Relaxed structures from a DFT study of SiMe2Cl2 adsorbed on bare CoSi2(111), ending in a Si-Co-Si trilayer

They can include metastable forms and reference structures, such as a clean host or a free molecule. Learned potentials proposed many of the starting structures, and made any amorphous part.

A slab (C2Cl2Co27H6Si55), relaxed in r2SCAN+rVV10 with the first 27 atoms held:
92
Lattice="11.2586 0 0 -5.6293 9.7502 0 0 0 29" pbc="T T F"
Si 0 0 5
Si 3.753 0 5
Si 7.506 0 5
Si -1.876 3.25 5
Si 1.876 3.25 5
Si 5.629 3.25 5
Si -3.753 6.5 5
Si 0 6.5 5
Si 3.753 6.5 5
Co 0 2.167 5.766
Co 3.753 2.167 5.766
Co 7.506 2.167 5.766
Co -1.876 5.417 5.766
Co 1.876 5.417 5.766
Co 5.629 5.417 5.766
Co -3.753 8.667 5.766
Co 0 8.667 5.766
Co 3.753 8.667 5.766
Si 1.876 1.083 6.532
Si 5.629 1.083 6.532
Si 9.382 1.083 6.532
Si 0 4.333 6.532
Si 3.753 4.333 6.532
Si 7.506 4.333 6.532
Si -1.876 7.583 6.532
Si 1.876 7.583 6.532
Si 5.629 7.583 6.532
Si 0.009 2.167 8.043
Si 3.758 2.167 8.039
Si 7.508 2.167 8.043
Si -1.871 5.413 8.041
Si 1.882 5.41 8.04
Si 5.634 5.41 8.04
Si -3.745 8.663 8.042
Si 0.003 8.663 8.042
Si 3.758 8.66 8.046
Co 1.885 1.083 8.842
Co 5.63 1.083 8.842
Co 9.387 1.083 8.841
Co 0.006 4.331 8.845
Co 3.758 4.33 8.845
Co 7.51 4.331 8.845
Co -1.871 7.579 8.847
Co 1.879 7.576 8.842
Co 5.636 7.576 8.842
Si 1.882 3.248 9.64
Si 5.634 3.248 9.64
Si -1.872 3.25 9.634
Si -3.747 6.496 9.641
Si 0.003 6.495 9.641
Si 3.758 6.496 9.636
Si -5.622 9.747 9.617
Si -1.872 9.746 9.637
Si 1.879 9.747 9.616
Si 1.892 1.08 11.137
Si 5.635 1.08 11.136
Si 9.393 1.081 11.14
Si 0.011 4.328 11.14
Si 3.763 4.327 11.14
Si 7.516 4.328 11.14
Si -1.866 7.575 11.142
Si 1.883 7.571 11.137
Si 5.643 7.571 11.137
Co -1.867 3.244 11.931
Co 1.886 3.245 11.937
Co 5.638 3.245 11.936
Co -3.744 6.493 11.939
Co 0.009 6.493 11.939
Co 3.762 6.495 11.933
Co -5.616 9.744 11.904
Co -1.867 9.745 11.934
Co 1.882 9.744 11.904
Si 0.006 2.16 12.584
Si 3.759 2.163 12.596
Si 7.512 2.16 12.583
Si -1.871 5.411 12.596
Si 1.883 5.412 12.596
Si 5.635 5.412 12.596
Si -3.748 8.664 12.585
Si 0.007 8.664 12.585
Si 3.759 8.669 12.552
H 2.164 7.651 15.07
H 5.351 7.651 15.078
Cl 9.386 0.783 15.784
C 2.198 7.784 16.155
C 5.31 7.784 16.163
H 1.321 8.357 16.459
H 6.186 8.356 16.473
H 2.149 6.799 16.624
H 5.356 6.798 16.632
Si 3.753 8.651 16.647
Cl 3.748 8.921 18.686

A slab (C2Cl2Co27H6Si55), relaxed in r2SCAN+rVV10 with the first 27 atoms held:
92
Lattice="11.2586 0 0 -5.6293 9.7502 0 0 0 29" pbc="T T F"
Si 0 0 5
Si 3.753 0 5
Si 7.506 0 5
Si -1.876 3.25 5
Si 1.876 3.25 5
Si 5.629 3.25 5
Si -3.753 6.5 5
Si 0 6.5 5
Si 3.753 6.5 5
Co 0 2.167 5.766
Co 3.753 2.167 5.766
Co 7.506 2.167 5.766
Co -1.876 5.417 5.766
Co 1.876 5.417 5.766
Co 5.629 5.417 5.766
Co -3.753 8.667 5.766
Co 0 8.667 5.766
Co 3.753 8.667 5.766
Si 1.876 1.083 6.532
Si 5.629 1.083 6.532
Si 9.382 1.083 6.532
Si 0 4.333 6.532
Si 3.753 4.333 6.532
Si 7.506 4.333 6.532
Si -1.876 7.583 6.532
Si 1.876 7.583 6.532
Si 5.629 7.583 6.532
Si -0.008 2.198 8.043
Si 3.749 2.18 8.034
Si 7.525 2.175 8.028
Si -1.868 5.399 8.04
Si 1.874 5.409 8.029
Si 5.622 5.4 8.039
Si -3.749 8.658 8.047
Si 0.012 8.655 8.034
Si 3.748 8.659 8.043
Co 5.649 1.088 8.814
Co 9.387 1.089 8.825
Co 7.509 4.326 8.838
Co 1.864 7.563 8.85
Co 5.636 7.571 8.831
Co 1.866 1.099 8.85
Co 3.735 4.322 8.863
Co 0.013 4.354 8.895
Co -1.853 7.566 8.879
Si 3.77 0.015 9.475
Si -1.873 3.25 9.646
Si 5.633 3.255 9.622
Si 3.754 6.493 9.615
Si 7.505 6.484 9.633
Si 1.884 9.744 9.592
Si 5.618 9.741 9.611
Si 1.868 3.251 9.696
Si 0.015 6.497 9.719
Si 1.828 1.101 11.139
Si 5.656 1.093 11.092
Si 9.365 1.076 11.106
Si 3.75 4.325 11.144
Si 7.495 4.307 11.123
Si 1.89 7.601 11.124
Si 5.624 7.551 11.116
Si 0.019 4.36 11.194
Si -1.842 7.521 11.182
Co -1.904 9.727 11.714
Co 7.49 -0.001 11.888
Co 5.624 3.239 11.932
Co -1.869 3.256 11.946
Co 3.743 6.489 11.909
Co 7.515 6.474 11.936
Co 5.614 9.726 11.908
Co 1.861 3.209 12.061
Co 0.039 6.525 12.206
Si 3.805 2.095 12.434
Si -3.787 8.637 12.489
Si -0.031 8.748 12.538
Si -0.095 2.085 12.56
Si 7.514 2.159 12.604
Si -1.91 5.387 12.577
Si 5.629 5.417 12.595
Si 1.929 5.454 12.602
Si 3.741 8.664 12.55
Cl 1.958 4.004 14.288
Si 0.171 6.827 14.463
Cl -0.698 8.952 14.78
H 2.271 8.077 14.94
H -2.009 6.07 15.406
C 1.737 7.25 15.41
H 2.425 6.41 15.498
H -0.767 4.824 15.558
C -0.956 5.897 15.635
H 1.439 7.564 16.413
H -0.763 6.215 16.663

A slab (C2Cl2Co27H6Si55), relaxed in r2SCAN+rVV10 with the first 27 atoms held:
92
Lattice="11.2586 0 0 -5.6293 9.7502 0 0 0 29" pbc="T T F"
Si 0 0 5
Si 3.753 0 5
Si 7.506 0 5
Si -1.876 3.25 5
Si 1.876 3.25 5
Si 5.629 3.25 5
Si -3.753 6.5 5
Si 0 6.5 5
Si 3.753 6.5 5
Co 0 2.167 5.766
Co 3.753 2.167 5.766
Co 7.506 2.167 5.766
Co -1.876 5.417 5.766
Co 1.876 5.417 5.766
Co 5.629 5.417 5.766
Co -3.753 8.667 5.766
Co 0 8.667 5.766
Co 3.753 8.667 5.766
Si 1.876 1.083 6.532
Si 5.629 1.083 6.532
Si 9.382 1.083 6.532
Si 0 4.333 6.532
Si 3.753 4.333 6.532
Si 7.506 4.333 6.532
Si -1.876 7.583 6.532
Si 1.876 7.583 6.532
Si 5.629 7.583 6.532
Si 3.775 2.159 8.043
Si 7.483 2.153 8.036
Si -1.866 5.43 8.042
Si 1.88 5.434 8.039
Si 5.629 5.399 8.034
Si -3.741 8.664 8.04
Si 0.005 8.668 8.027
Si 3.739 8.665 8.034
Si 0.002 2.164 8.052
Co 0.008 4.338 8.837
Co 3.754 4.33 8.831
Co 7.511 4.322 8.816
Co 5.63 7.573 8.819
Co 1.901 1.073 8.866
Co 5.633 1.057 8.888
Co 9.357 1.076 8.85
Co -1.867 7.606 8.865
Co 1.875 7.603 8.858
Si 5.626 9.743 9.531
Si 5.632 3.245 9.624
Si -1.873 3.251 9.613
Si 1.881 3.252 9.629
Si -3.747 6.492 9.575
Si 0.006 6.501 9.635
Si 3.741 6.491 9.617
Si 3.767 0 9.71
Si 1.874 9.745 9.702
Si 9.358 1.076 11.146
Si 0.01 4.338 11.128
Si 3.76 4.342 11.114
Si 7.516 4.339 11.098
Si 5.597 7.525 11.093
Si -1.884 7.584 11.15
Si 1.887 7.589 11.144
Si 1.907 1.074 11.158
Si 5.641 1.075 11.184
Co 5.626 9.729 11.796
Co 1.879 3.237 11.93
Co 9.384 3.245 11.903
Co 5.653 3.252 11.915
Co -0.005 6.504 11.937
Co 3.74 6.494 11.929
Co 7.496 6.493 11.858
Co 3.787 0.014 12.103
Co 7.519 0.011 12.186
Si -0.007 2.165 12.518
Si -3.845 8.609 12.504
Si 0.049 8.61 12.543
Si 3.8 8.639 12.533
Si 7.523 2.23 12.572
Si 3.775 2.275 12.566
Si -1.885 5.403 12.568
Si 1.867 5.396 12.593
Si 5.627 5.415 12.588
Cl -2.763 9.286 14.255
Si 1.922 9.747 14.571
H 2.423 7.319 15.019
H 5.29 0.896 15.099
Cl 9.41 0.713 15.312
H 6.496 2.167 15.298
C 6.307 1.103 15.443
H 0.742 7.717 15.386
C 1.769 8.087 15.434
H 6.361 0.887 16.514
H 2.033 8.236 16.485

A slab (C2Cl2Co27H6Si55), relaxed in rev-vdW-DF2 with the first 27 atoms held:
92
Lattice="11.3464 0 0 -5.6732 9.8263 0 0 0 29.2262" pbc="T T F"
Si 0 0 5.039
Si 3.782 0 5.039
Si 7.564 0 5.039
Si -1.891 3.275 5.039
Si 1.891 3.275 5.039
Si 5.673 3.275 5.039
Si -3.782 6.551 5.039
Si 0 6.551 5.039
Si 3.782 6.551 5.039
Co 0 2.184 5.811
Co 3.782 2.184 5.811
Co 7.565 2.184 5.811
Co -1.891 5.459 5.811
Co 1.891 5.459 5.811
Co 5.673 5.459 5.811
Co -3.782 8.735 5.811
Co 0 8.735 5.811
Co 3.782 8.735 5.811
Si 1.891 1.091 6.583
Si 5.673 1.091 6.583
Si 9.455 1.091 6.583
Si 0 4.367 6.583
Si 3.782 4.367 6.583
Si 7.564 4.367 6.583
Si -1.891 7.642 6.583
Si 1.891 7.642 6.583
Si 5.673 7.642 6.583
Si 0.005 2.18 8.101
Si 3.786 2.176 8.101
Si 7.568 2.18 8.101
Si -1.887 5.456 8.103
Si 1.894 5.454 8.105
Si 5.678 5.454 8.105
Si -3.776 8.736 8.102
Si 0.001 8.736 8.102
Si 3.786 8.735 8.105
Co 1.895 1.09 8.918
Co 5.677 1.09 8.918
Co 9.459 1.091 8.917
Co 0.003 4.362 8.917
Co 3.786 4.358 8.914
Co 7.569 4.362 8.917
Co -1.887 7.643 8.914
Co 1.892 7.642 8.913
Co 5.68 7.642 8.913
Si 0.004 -0.001 9.725
Si 7.568 -0.001 9.725
Si -1.887 3.272 9.731
Si 1.894 3.272 9.731
Si 5.678 3.272 9.731
Si -3.777 6.548 9.72
Si 0.002 6.547 9.72
Si 3.786 6.547 9.704
Si -1.887 9.825 9.731
Si 1.9 1.087 11.234
Si 5.681 1.087 11.234
Si 9.464 1.088 11.233
Si 0.007 4.359 11.233
Si 3.791 4.355 11.229
Si 7.574 4.359 11.233
Si -1.883 7.641 11.23
Si 1.897 7.639 11.231
Si 5.684 7.64 11.231
Co -1.884 3.27 12.046
Co 1.898 3.271 12.046
Co 5.68 3.271 12.046
Co -3.772 6.547 12.029
Co 0.004 6.547 12.029
Co 3.789 6.543 12.006
Co -5.666 9.822 12.038
Co -1.884 9.823 12.045
Co 1.898 9.822 12.038
Si 0.003 2.18 12.735
Si 3.786 2.18 12.736
Si 7.569 2.18 12.735
Si -1.887 5.457 12.727
Si 1.893 5.461 12.711
Si 5.68 5.462 12.711
Si -3.779 8.73 12.73
Si 0.005 8.73 12.73
Si 3.786 8.727 12.719
H 3.785 4.58 15.107
Cl 2.108 7.378 15.967
Cl 5.459 7.377 15.969
C 3.782 4.654 16.204
H 2.886 4.138 16.581
H 4.676 4.137 16.585
Si 3.782 6.428 16.749
C 3.781 6.67 18.591
H 3.78 7.739 18.843
H 2.886 6.207 19.034
H 4.673 6.207 19.036

A slab (C2Cl2Co27H6Si55), relaxed in vdW-DF2 with the first 27 atoms held:
92
Lattice="11.6053 0 0 -5.8027 10.0505 0 0 0 29.8932" pbc="T T F"
Si 0 0 5.154
Si 3.869 0 5.154
Si 7.737 0 5.154
Si -1.934 3.35 5.154
Si 1.934 3.35 5.154
Si 5.802 3.35 5.154
Si -3.869 6.7 5.154
Si 0 6.7 5.154
Si 3.869 6.7 5.154
Co 0 2.234 5.944
Co 3.869 2.234 5.944
Co 7.737 2.234 5.944
Co -1.934 5.584 5.944
Co 1.934 5.584 5.944
Co 5.802 5.584 5.944
Co -3.869 8.934 5.944
Co 0 8.934 5.944
Co 3.869 8.934 5.944
Si 1.934 1.116 6.733
Si 5.802 1.116 6.733
Si 9.671 1.116 6.733
Si 0 4.466 6.733
Si 3.869 4.466 6.733
Si 7.737 4.466 6.733
Si -1.934 7.817 6.733
Si 1.934 7.817 6.733
Si 5.802 7.817 6.733
Si 0.006 2.229 8.28
Si 3.874 2.226 8.279
Si 7.741 2.229 8.28
Si -1.929 5.58 8.282
Si 1.939 5.578 8.283
Si 5.808 5.579 8.283
Si -3.861 8.934 8.28
Si 0.003 8.934 8.28
Si 3.874 8.932 8.283
Co 1.94 1.114 9.127
Co 5.807 1.114 9.127
Co 9.676 1.115 9.125
Co 0.004 4.462 9.126
Co 3.873 4.458 9.122
Co 7.742 4.462 9.126
Co -1.929 7.816 9.123
Co 1.937 7.816 9.122
Co 5.81 7.816 9.122
Si 3.873 6.696 9.948
Si -1.929 3.346 9.973
Si 1.938 3.346 9.972
Si 5.808 3.346 9.972
Si -3.862 6.697 9.963
Si 0.003 6.697 9.963
Si -5.798 10.049 9.967
Si -1.929 10.048 9.973
Si 1.939 10.049 9.967
Si 1.947 1.11 11.503
Si 5.813 1.11 11.502
Si 9.683 1.111 11.501
Si 0.01 4.458 11.502
Si 3.88 4.454 11.497
Si 7.749 4.458 11.502
Si -1.923 7.814 11.499
Si 1.943 7.812 11.5
Si 5.817 7.812 11.5
Co -1.925 3.343 12.331
Co 1.944 3.343 12.331
Co 5.812 3.343 12.331
Co -3.855 6.696 12.317
Co 0.007 6.696 12.317
Co 3.878 6.691 12.296
Co -5.792 10.046 12.323
Co -1.924 10.045 12.331
Co 1.943 10.045 12.323
Si 1.935 5.584 13.038
Si 5.812 5.584 13.038
Si 3.874 8.928 13.045
Si 0.004 2.23 13.06
Si 3.873 2.23 13.062
Si 7.743 2.23 13.06
Si -1.929 5.58 13.054
Si -3.865 8.928 13.058
Si 0.007 8.928 13.058
H 3.871 4.782 15.603
Cl 2.18 7.608 16.466
Cl 5.573 7.601 16.469
C 3.871 4.855 16.692
H 2.981 4.344 17.069
H 4.757 4.34 17.07
Si 3.874 6.642 17.249
C 3.873 6.867 19.108
H 3.875 7.926 19.371
H 2.984 6.404 19.544
H 4.759 6.4 19.545

A slab (C2Cl2Co27H6Si55), relaxed in rev-vdW-DF2 with the first 27 atoms held:
92
Lattice="11.3464 0 0 -5.6732 9.8263 0 0 0 29.2262" pbc="T T F"
Si 0 0 5.039
Si 3.782 0 5.039
Si 7.564 0 5.039
Si -1.891 3.275 5.039
Si 1.891 3.275 5.039
Si 5.673 3.275 5.039
Si -3.782 6.551 5.039
Si 0 6.551 5.039
Si 3.782 6.551 5.039
Co 0 2.184 5.811
Co 3.782 2.184 5.811
Co 7.565 2.184 5.811
Co -1.891 5.459 5.811
Co 1.891 5.459 5.811
Co 5.673 5.459 5.811
Co -3.782 8.735 5.811
Co 0 8.735 5.811
Co 3.782 8.735 5.811
Si 1.891 1.091 6.583
Si 5.673 1.091 6.583
Si 9.455 1.091 6.583
Si 0 4.367 6.583
Si 3.782 4.367 6.583
Si 7.564 4.367 6.583
Si -1.891 7.642 6.583
Si 1.891 7.642 6.583
Si 5.673 7.642 6.583
Si 0 2.177 8.116
Si 3.804 2.172 8.106
Si 7.542 2.171 8.096
Si 5.673 5.44 8.094
Si -1.882 5.473 8.105
Si 1.894 5.477 8.102
Si -3.774 8.731 8.103
Si 0.003 8.736 8.089
Si 3.769 8.735 8.095
Co 1.915 1.08 8.936
Co 9.428 1.085 8.923
Co 0.008 4.37 8.908
Co 3.783 4.362 8.902
Co 7.571 4.355 8.888
Co 5.671 7.631 8.886
Co -1.883 7.666 8.937
Co 1.889 7.664 8.932
Co 5.679 1.065 8.965
Si 5.669 9.819 9.635
Si -1.887 3.274 9.704
Si 1.896 3.275 9.716
Si 5.677 3.272 9.712
Si -3.778 6.543 9.667
Si 3.77 6.54 9.7
Si 0.006 6.552 9.72
Si 3.795 0.001 9.798
Si 1.891 9.821 9.792
Si 1.919 1.076 11.25
Si 9.432 1.078 11.241
Si 0.01 4.37 11.22
Si 3.79 4.375 11.205
Si 7.577 4.38 11.189
Si -1.904 7.647 11.243
Si 5.637 7.583 11.172
Si 1.904 7.654 11.241
Si 5.691 1.083 11.282
Co 5.67 9.802 11.918
Co -1.887 3.271 12.012
Co 1.891 3.259 12.033
Co 5.7 3.281 12.022
Co 3.765 6.542 12.029
Co 7.553 6.548 11.972
Co -0.007 6.554 12.036
Co 3.821 0.017 12.197
Co 7.581 0.013 12.315
Si -0.009 2.177 12.666
Si 3.803 2.295 12.694
Si 7.585 2.254 12.706
Si -1.902 5.446 12.706
Si 1.879 5.436 12.722
Si 5.67 5.463 12.723
Si -3.886 8.673 12.653
Si 0.048 8.675 12.669
Si 3.839 8.704 12.681
Cl -2.734 9.381 14.389
Si 7.607 0.002 14.705
H 2.437 7.384 15.135
H 5.336 0.914 15.239
Cl 9.48 0.724 15.448
H 6.56 2.19 15.428
H 0.745 7.788 15.519
C 6.362 1.12 15.583
C 1.783 8.155 15.567
H 2.057 8.294 16.624
H 6.416 0.91 16.663

A slab (C2Cl2Co27H6Si55), relaxed in vdW-DF2 with the first 27 atoms held:
92
Lattice="11.6053 0 0 -5.8027 10.0505 0 0 0 29.8932" pbc="T T F"
Si 0 0 5.154
Si 3.869 0 5.154
Si 7.737 0 5.154
Si -1.934 3.35 5.154
Si 1.934 3.35 5.154
Si 5.802 3.35 5.154
Si -3.869 6.7 5.154
Si 0 6.7 5.154
Si 3.869 6.7 5.154
Co 0 2.234 5.944
Co 3.869 2.234 5.944
Co 7.737 2.234 5.944
Co -1.934 5.584 5.944
Co 1.934 5.584 5.944
Co 5.802 5.584 5.944
Co -3.869 8.934 5.944
Co 0 8.934 5.944
Co 3.869 8.934 5.944
Si 1.934 1.116 6.733
Si 5.802 1.116 6.733
Si 9.671 1.116 6.733
Si 0 4.466 6.733
Si 3.869 4.466 6.733
Si 7.737 4.466 6.733
Si -1.934 7.817 6.733
Si 1.934 7.817 6.733
Si 5.802 7.817 6.733
Si -0.033 2.234 8.296
Si 3.912 2.233 8.297
Si 7.74 2.236 8.251
Si -1.931 5.561 8.283
Si 1.943 5.601 8.292
Si 5.808 5.559 8.282
Si -3.862 8.925 8.293
Si 0.021 8.939 8.277
Si 3.857 8.937 8.276
Co 1.939 1.128 9.116
Co 5.856 1.113 9.144
Co 9.63 1.112 9.143
Co 7.741 4.441 9.102
Co 0.007 4.466 9.119
Co 3.877 4.463 9.124
Co -1.915 7.804 9.117
Co 5.795 7.802 9.114
Co 1.941 7.839 9.162
Si 3.884 0.002 9.82
Si 11.6 -0.001 9.799
Si 7.743 6.682 9.841
Si -1.926 3.351 9.945
Si 1.941 3.364 9.944
Si 5.81 3.349 9.958
Si 0.021 6.687 9.953
Si 3.862 6.685 9.953
Si 1.941 10.043 10.024
Si 1.957 1.132 11.53
Si 5.894 1.105 11.526
Si 9.609 1.104 11.528
Si 0.014 4.47 11.491
Si 3.889 4.468 11.495
Si 7.751 4.454 11.456
Si -1.916 7.784 11.506
Si 5.821 7.777 11.502
Si 1.947 7.855 11.537
Co 3.917 0.003 12.134
Co 11.591 0 12.11
Co -3.852 6.676 12.167
Co 5.83 3.337 12.323
Co 9.674 3.339 12.303
Co 1.948 3.351 12.311
Co 0.024 6.708 12.321
Co 3.874 6.71 12.322
Co 7.75 0.006 12.751
Si -3.856 8.947 12.909
Si 0.011 2.244 12.972
Si 3.872 2.243 12.984
Si 7.756 2.301 13.046
Si -1.917 5.574 13.01
Si 1.943 5.558 13.035
Si 5.807 5.576 13.015
Si -0.039 8.912 12.98
Si 3.929 8.919 12.964
Cl -3.878 8.997 15.05
Si 1.954 10.01 15.196
H 2.839 7.683 15.685
H 5.38 0.467 15.818
H 6.32 1.966 15.784
H 1.075 7.745 15.824
Cl 9.553 0.903 15.948
C 2 8.295 16.019
C 6.351 0.911 16.058
H 6.502 0.841 17.14
H 2.093 8.443 17.099
